Relaxed structures from a DFT study of these cases:
- pseudomorphic Pd on Pt(100)
- Pd (Fm-3m)

They can include metastable forms and reference structures, such as a clean host or a free molecule. Learned potentials proposed many of the starting structures, and made any amorphous part.

Whole layers (PdPt9, net moment 1.1 μB), relaxed in r2SCAN+rVV10 with the first 2 atoms held:
10
Lattice="2.7759 0 0 0 2.7759 0 0 0 37.7" pbc="T T F"
Pt 0 0 2
Pt 1.388 1.388 3.963
Pt 2.775 2.775 5.909
Pt 1.387 1.387 7.869
Pt 2.774 2.774 9.836
Pt 1.386 1.386 11.807
Pt 2.774 2.774 13.773
Pt 1.386 1.386 15.729
Pt 2.774 2.774 17.677
Pd 1.386 1.386 19.59

Whole layers (PdPt9), relaxed in PBEsol with the first 2 atoms held:
10
Lattice="2.7707 0 0 0 2.7707 0 0 0 37.6299" pbc="T T F"
Pt 0 0 1.996
Pt 1.385 1.385 3.955
Pt 0 0 5.899
Pt 1.385 1.385 7.854
Pt 2.77 2.77 9.817
Pt 1.385 1.385 11.781
Pt 2.77 2.77 13.743
Pt 1.385 1.385 15.696
Pt 2.77 2.77 17.64
Pd 1.385 1.385 19.532

Whole layers (PdPt9), relaxed in rev-vdW-DF2 with the first 2 atoms held:
10
Lattice="2.7964 0 0 0 2.7964 0 0 0 37.9786" pbc="T T F"
Pt 0 0 2.015
Pt 1.398 1.398 3.992
Pt 0 0 5.954
Pt 1.398 1.398 7.928
Pt 2.796 2.796 9.91
Pt 1.398 1.398 11.893
Pt 2.796 2.796 13.873
Pt 1.397 1.397 15.844
Pt 2.796 2.796 17.805
Pd 1.397 1.397 19.727

Whole layers (PdPt9), relaxed in RPBE with the first 2 atoms held:
10
Lattice="2.8235 0 0 0 2.8235 0 0 0 38.3462" pbc="T T F"
Pt 0 0 2.034
Pt 1.412 1.412 4.031
Pt 0 0 6.01
Pt 1.412 1.412 8.003
Pt 2.823 2.823 10.003
Pt 1.411 1.411 12.005
Pt 2.823 2.823 14.005
Pt 1.411 1.411 15.994
Pt 2.823 2.823 17.974
Pd 1.411 1.411 19.926

Whole layers (Pd2Pt9, net moment 1.6 μB), relaxed in r2SCAN+rVV10 with the first 2 atoms held:
11
Lattice="2.7759 0 0 0 2.7759 0 0 0 37.7" pbc="T T F"
Pt 0 0 2
Pt 1.388 1.388 3.963
Pt 0 0 5.91
Pt 1.388 1.388 7.871
Pt 2.776 2.776 9.837
Pt 1.388 1.388 11.804
Pt 2.775 2.775 13.77
Pt 1.388 1.388 15.734
Pt 2.775 2.775 17.694
Pd 1.388 1.388 19.623
Pd 2.776 2.776 21.527

Whole layers (Pd2Pt9), relaxed in PBEsol with the first 2 atoms held:
11
Lattice="2.7707 0 0 0 2.7707 0 0 0 37.6299" pbc="T T F"
Pt 0 0 1.996
Pt 1.385 1.385 3.955
Pt 0 0 5.899
Pt 1.385 1.385 7.855
Pt 0 0 9.817
Pt 1.385 1.385 11.781
Pt 0 0 13.743
Pt 1.385 1.385 15.701
Pt 2.77 2.77 17.651
Pd 1.385 1.385 19.569
Pd 2.77 2.77 21.45

Whole layers (Pd2Pt9), relaxed in rev-vdW-DF2 with the first 2 atoms held:
11
Lattice="2.7964 0 0 0 2.7964 0 0 0 37.9786" pbc="T T F"
Pt 0 0 2.015
Pt 1.398 1.398 3.992
Pt 0 0 5.954
Pt 1.398 1.398 7.928
Pt 0 0 9.908
Pt 1.398 1.398 11.89
Pt 0 0 13.871
Pt 1.398 1.398 15.846
Pt 0 0 17.816
Pd 1.398 1.398 19.754
Pd 0 0 21.665

Whole layers (Pd2Pt9), relaxed in RPBE with the first 2 atoms held:
11
Lattice="2.8235 0 0 0 2.8235 0 0 0 38.3462" pbc="T T F"
Pt 0 0 2.034
Pt 1.412 1.412 4.031
Pt 0 0 6.01
Pt 1.412 1.412 8.003
Pt 0 0 10.003
Pt 1.412 1.412 12.004
Pt 0 0 14.004
Pt 1.412 1.412 15.997
Pt 0 0 17.985
Pd 1.412 1.412 19.957
Pd 0 0 21.917

Whole layers (Pd3Pt9, net moment 2.5 μB), relaxed in r2SCAN+rVV10 with the first 2 atoms held:
12
Lattice="2.7759 0 0 0 2.7759 0 0 0 37.7" pbc="T T F"
Pt 0 0 2
Pt 1.388 1.388 3.963
Pt 0 0 5.912
Pt 1.388 1.388 7.874
Pt 0 0 9.842
Pt 1.388 1.388 11.809
Pt 0 0 13.773
Pt 1.388 1.388 15.735
Pt 0 0 17.698
Pd 1.388 1.388 19.643
Pd 0 0 21.561
Pd 1.388 1.388 23.46

Whole layers (Pd3Pt9), relaxed in PBEsol with the first 2 atoms held:
12
Lattice="2.7707 0 0 0 2.7707 0 0 0 37.6299" pbc="T T F"
Pt 0 0 1.996
Pt 1.385 1.385 3.955
Pt 0 0 5.9
Pt 1.385 1.385 7.856
Pt 0 0 9.818
Pt 1.385 1.385 11.781
Pt 0 0 13.744
Pt 1.385 1.385 15.702
Pt 0 0 17.655
Pd 1.385 1.385 19.579
Pd 0 0 21.481
Pd 1.385 1.385 23.358

Whole layers (Pd3Pt9), relaxed in rev-vdW-DF2 with the first 2 atoms held:
12
Lattice="2.7964 0 0 0 2.7964 0 0 0 37.9786" pbc="T T F"
Pt 0 0 2.015
Pt 1.398 1.398 3.992
Pt 0 0 5.954
Pt 1.398 1.398 7.929
Pt 0 0 9.91
Pt 1.398 1.398 11.891
Pt 0 0 13.872
Pt 1.398 1.398 15.848
Pt 0 0 17.82
Pd 1.398 1.398 19.765
Pd 0 0 21.689
Pd 1.398 1.398 23.598

Whole layers (Pd3Pt9), relaxed in RPBE with the first 2 atoms held:
12
Lattice="2.8235 0 0 0 2.8235 0 0 0 38.3462" pbc="T T F"
Pt 0 0 2.034
Pt 1.412 1.412 4.031
Pt 0 0 6.01
Pt 1.412 1.412 8.004
Pt 0 0 10.003
Pt 1.412 1.412 12.003
Pt 0 0 14.002
Pt 1.412 1.412 15.996
Pt 0 0 17.986
Pd 1.412 1.412 19.964
Pd 0 0 21.941
Pd 1.412 1.412 23.898

Whole layers (PdPt9, net moment 1.7 μB), relaxed in r2SCAN+rVV10 with the first 2 atoms held:
10
Lattice="2.7759 0 0 0 2.7759 0 0 0 37.7" pbc="T T F"
Pt 0 0 2
Pt 1.388 1.388 3.963
Pt 2.775 2.775 5.912
Pt 1.387 1.387 7.873
Pt 2.775 2.775 9.84
Pt 1.387 1.387 11.807
Pt 2.775 2.775 13.772
Pt 1.387 1.387 15.736
Pd 2.775 2.775 17.674
Pt 1.387 1.387 19.574

Whole layers (PdPt9), relaxed in PBEsol with the first 2 atoms held:
10
Lattice="2.7707 0 0 0 2.7707 0 0 0 37.6299" pbc="T T F"
Pt 0 0 1.996
Pt 1.385 1.385 3.955
Pt 0 0 5.9
Pt 1.385 1.385 7.856
Pt 2.77 2.77 9.818
Pt 1.385 1.385 11.783
Pt 2.77 2.77 13.742
Pt 1.385 1.385 15.696
Pd 0 0 17.622
Pt 1.385 1.385 19.506

Whole layers (PdPt9), relaxed in rev-vdW-DF2 with the first 2 atoms held:
10
Lattice="2.7964 0 0 0 2.7964 0 0 0 37.9786" pbc="T T F"
Pt 0 0 2.015
Pt 1.398 1.398 3.992
Pt 0 0 5.954
Pt 1.398 1.398 7.929
Pt 2.796 2.796 9.909
Pt 1.398 1.398 11.892
Pt 2.796 2.796 13.869
Pt 1.398 1.398 15.841
Pd 2.796 2.796 17.786
Pt 1.398 1.398 19.696

Whole layers (PdPt9), relaxed in RPBE with the first 2 atoms held:
10
Lattice="2.8235 0 0 0 2.8235 0 0 0 38.3462" pbc="T T F"
Pt 0 0 2.034
Pt 1.412 1.412 4.031
Pt 0 0 6.01
Pt 1.411 1.411 8.004
Pt 2.823 2.823 10.004
Pt 1.411 1.411 12.006
Pt 2.823 2.823 14.002
Pt 1.411 1.411 15.991
Pd 2.823 2.823 17.968
Pt 1.411 1.411 19.906
